Relaxed point defects in TaNb4C4 (I4/m)

Each is one defect in a periodic cell, named by the atoms that it adds and removes. Nearby atoms may have rearranged, and its site needn't be the most stable one. Unless it was free, the lattice is the bulk crystal's, which may come from another functional.

One interstitial O atom (C32Nb32OTa8), relaxed in PBEsol with the lattice free:
73
Lattice="-6.9725 6.9725 0 6.9725 6.9725 0 0 -6.9725 -8.9249" pbc="T T T"
C -0.66 -4.903 -8.917
Nb 1.36 -4.249 -8.913
Nb -1.325 -2.767 -8.923
Nb -4.217 -1.351 -8.913
Nb 2.775 -1.357 -8.923
C 4.911 -0.692 -8.917
C -4.872 0.668 -8.917
Nb -2.735 1.333 -8.923
Nb 4.257 1.328 -8.913
Nb 1.365 2.743 -8.923
Nb -1.32 4.225 -8.913
C 0.7 4.88 -8.917
Ta 0.02 6.961 -8.898
C -1.387 -2.816 -6.698
Nb 0.763 -2.158 -6.71
C 2.824 -1.419 -6.698
Nb -2.126 -0.755 -6.71
Nb -4.806 0.732 -6.678
Nb 2.166 0.732 -6.71
C -2.784 1.395 -6.698
C 4.189 1.395 -6.689
Nb -0.724 2.134 -6.71
Nb 6.249 2.134 -6.678
C -5.546 2.792 -6.689
C 1.427 2.792 -6.698
Ta -3.466 3.474 -6.694
Ta 3.506 3.474 -6.694
C -1.387 4.157 -6.689
Nb 0.763 4.814 -6.678
C 2.824 5.554 -6.689
Nb -2.126 6.217 -6.678
C 0.7 -2.093 -4.471
C -2.061 -0.692 -4.471
Ta 0.02 -0.012 -4.489
C 2.101 0.668 -4.471
Nb -2.715 1.328 -4.474
Nb 4.238 1.333 -4.465
C -0.66 2.069 -4.471
Nb -5.608 2.743 -4.465
Nb 1.36 2.724 -4.474
Nb -1.325 4.206 -4.465
Nb 5.653 4.225 -4.474
Nb -4.217 5.621 -4.474
Nb 2.775 5.616 -4.465
C 0.703 4.869 -4.449
C -2.072 6.278 -4.449
Ta 0.02 6.961 -4.438
C 2.112 7.644 -4.449
C -0.663 9.052 -4.449
Nb 2.156 0.732 -2.231
C -2.753 1.402 -2.231
Nb -0.724 2.124 -2.231
C 1.433 2.761 -2.231
Ta -3.466 3.474 -2.231
Ta 3.506 3.474 -2.231
C -1.377 4.154 -2.231
C 5.579 4.187 -2.231
Nb -6.209 4.825 -2.231
Nb 0.799 4.751 -2.231
C -4.179 5.547 -2.231
C 2.826 5.564 -2.231
Nb -2.19 6.182 -2.231
Nb 4.857 6.217 -2.231
O 0.02 6.961 -2.231
Nb 2.23 7.739 -2.231
C -2.786 8.357 -2.231
Nb -0.759 9.171 -2.231
C 1.417 9.767 -2.231
C 0.703 4.869 -0.014
C -2.072 6.278 -0.014
Ta 0.02 6.961 -0.025
C 2.112 7.644 -0.014
C -0.663 9.052 -0.014
